Relaxed surfaces of HgAg2S2 (P21/c)

Miller indices refer to the conventional cell with roughly a = 4.1 Å, b = 8.0 Å, c = 6.6 Å, beta = 107.1°. A slab's termination, or an adsorbate's site, needn't be the most stable one. Unless it was free, the lattice is the bulk crystal's, which may come from another functional.

A (001) slab (24 Ag, 12 Hg and 24 S atoms), relaxed in r2SCAN with the first 34 atoms held:
60
Lattice="7.9263 0 0 0 8.2556 0 0 0 33.4329" pbc="T T F"
S 2.961 3.868 11.866
S 2.961 7.996 11.866
S 6.924 1.377 12.051
S 6.924 5.505 12.051
Ag 1.181 2.476 12.936
Ag 1.181 6.604 12.936
Hg 3.963 1.118 13.544
Hg 3.963 5.246 13.544
Ag 6.746 3.888 14.153
Ag 6.746 8.015 14.153
S 1.003 0.859 15.038
S 1.003 4.986 15.038
S 4.966 2.495 15.223
S 4.966 6.623 15.223
Ag 2.783 3.594 16.108
Ag 2.783 7.722 16.108
Hg 0 2.236 16.716
Hg 0 6.364 16.716
Ag 5.144 0.878 17.325
Ag 5.144 5.006 17.325
S 2.961 1.977 18.21
S 2.961 6.104 18.21
S 6.924 3.613 18.395
S 6.924 7.741 18.395
Ag 1.181 0.584 19.28
Ag 1.181 4.712 19.28
Hg 3.963 3.354 19.889
Hg 3.963 7.482 19.889
Ag 6.746 1.996 20.497
Ag 6.746 6.124 20.497
S 1.003 3.095 21.382
S 1.003 7.222 21.382
S 4.966 0.604 21.567
S 4.966 4.731 21.567
Hg 4.354 8.037 8.115
S 4.313 2.118 8.194
S 4.513 5.693 8.209
Ag 6.653 2.331 8.326
Ag 6.836 6.126 8.354
S 0.998 2.938 8.622
S 1.069 7.059 8.632
Ag 2.485 5.325 9.811
Ag 2.423 1.423 10.037
Hg 7.854 0.003 10.341
Hg 7.844 4.11 10.383
Ag 4.986 2.493 10.789
Ag 4.909 6.504 10.839
Ag 2.941 1.979 22.644
Ag 3.017 6.224 22.594
Hg 0.082 0.362 23.049
Hg 0.072 4.469 23.092
Ag 5.504 3.049 23.396
Ag 5.442 7.402 23.622
S 6.928 1.534 24.811
S 6.857 5.669 24.8
Ag 1.273 2.141 25.107
Ag 1.09 6.601 25.079
S 3.613 2.354 25.239
S 3.413 7.034 25.224
Hg 3.572 4.691 25.318
